Relaxed structures from a DFT study of a free-standing 0.75 nm thick (100) film of RuAl (Pm-3m); 5 atomic layers, both faces Al-terminated, with 5.6 N atoms/nm² adsorbed in an ordered layer on the top face

They can include metastable forms, forms that only their symmetry keeps from distorting, and reference structures, such as a clean host or a free molecule. Many lattices were held, and may come from another functional.

A film (6 Al, 1 N and 4 Ru atoms), relaxed in PBEsol:
11
Lattice="2.983 2.983 0 -2.983 2.983 0 0 0 21" pbc="T T F"
Al -1.486 1.585 7.694
Al 1.497 1.585 7.694
Ru 0.006 0.094 8.884
Ru 0.006 3.077 8.963
Al -1.486 1.585 10.478
Al 1.497 1.585 10.478
Ru 0.006 0.094 11.883
Ru 0.006 3.077 12.036
Al -1.486 1.585 13.489
Al 1.497 1.585 13.489
N 0.006 0.094 14.036

A film (6 Al, 1 N and 4 Ru atoms), relaxed in r2SCAN:
11
Lattice="2.983 2.983 0 -2.983 2.983 0 0 0 21" pbc="T T F"
Al -1.486 1.585 7.694
Al 1.497 1.585 7.694
Ru 0.006 0.094 8.868
Ru 0.006 3.077 8.95
Al -1.486 1.585 10.469
Al 1.497 1.585 10.469
Ru 0.006 0.094 11.886
Ru 0.006 3.077 12.038
Al -1.486 1.585 13.497
Al 1.497 1.585 13.497
N 0.006 0.094 14.06

A film (6 Al, 1 N and 4 Ru atoms), relaxed in PBEsol:
11
Lattice="2.983 2.983 0 -2.983 2.983 0 0 0 21" pbc="T T F"
Al -1.423 1.494 7.792
Al -1.416 4.477 7.792
Ru -2.911 2.99 9.053
Ru 0.072 2.982 9.053
Al -1.461 1.494 10.548
Al -1.378 4.477 10.548
Ru 0.072 0.078 12.109
Ru 0.072 2.911 12.109
Al -1.236 4.477 13.398
Al 1.38 4.477 13.398
N 0.072 1.494 13.99

A film (6 Al, 1 N and 4 Ru atoms), relaxed in r2SCAN:
11
Lattice="2.983 2.983 0 -2.983 2.983 0 0 0 21" pbc="T T F"
Al -1.421 1.494 7.793
Al -1.418 4.477 7.793
Ru -2.911 2.989 9.042
Ru 0.072 2.983 9.042
Al -1.46 1.494 10.541
Al -1.378 4.477 10.541
Ru 0.072 2.919 12.112
Ru -2.911 3.053 12.112
Al -1.254 4.477 13.392
Al 1.398 4.477 13.392
N 0.072 1.494 14.03
